Relaxed structures from a DFT study of these cases:
- perovskite BaTiO3 with 6 Sn for Ti in 8 formula units; one quasi-random cell, stress-free
- perovskite BaSnO3; stress-free

They can include metastable forms, forms that only their symmetry keeps from distorting, and reference structures, such as a clean host or a free molecule. Many lattices were held, and may come from another functional. Learned potentials proposed many of the starting structures, and made any amorphous part.

A crystal, started in the perovskite structure (Ba4Sn3TiO12), relaxed in PBEsol with the lattice free:
{"group": "P4mm", "cell": {"a": 8.155, "c": 4.118}, "sites": [["Ba", "4d", 0.2531, 0.2531, 0.9961], ["O", "1a", 0, 0, 0.9933], ["O", "1b", 0.5, 0.5, 0.967], ["O", "2c", 0, 0.5, 0.991], ["O", "4e", 0, 0.2508, 0.4922], ["O", "4f", 0.2578, 0.5, 0.4853], ["Sn", "1a", 0, 0, 0.4937], ["Sn", "2c", 0, 0.5, 0.4916], ["Ti", "1b", 0.5, 0.5, 0.5248]]}

A crystal, started in the perovskite structure (Ba4Sn3TiO12), relaxed in r2SCAN+rVV10 with the lattice free:
{"group": "P4mm", "cell": {"a": 8.162, "c": 4.119}, "sites": [["Ba", "4d", 0.2528, 0.2528, 0.9954], ["O", "1a", 0, 0, 0.9932], ["O", "1b", 0.5, 0.5, 0.9665], ["O", "2c", 0, 0.5, 0.9911], ["O", "4e", 0, 0.2507, 0.4924], ["O", "4f", 0.2572, 0.5, 0.486], ["Sn", "1a", 0, 0, 0.4936], ["Sn", "2c", 0, 0.5, 0.4917], ["Ti", "1b", 0.5, 0.5, 0.5244]]}

A crystal, started in the perovskite structure (Ba4Sn3TiO12), relaxed in LDA with the lattice free:
{"group": "P4mm", "cell": {"a": 8.085, "c": 4.076}, "sites": [["Ba", "4d", 0.2533, 0.2533, 0.9955], ["O", "1a", 0, 0, 0.9931], ["O", "1b", 0.5, 0.5, 0.9706], ["O", "2c", 0, 0.5, 0.991], ["O", "4e", 0, 0.2508, 0.4921], ["O", "4f", 0.2579, 0.5, 0.486], ["Sn", "1a", 0, 0, 0.4935], ["Sn", "2c", 0, 0.5, 0.4915], ["Ti", "1b", 0.5, 0.5, 0.5217]]}
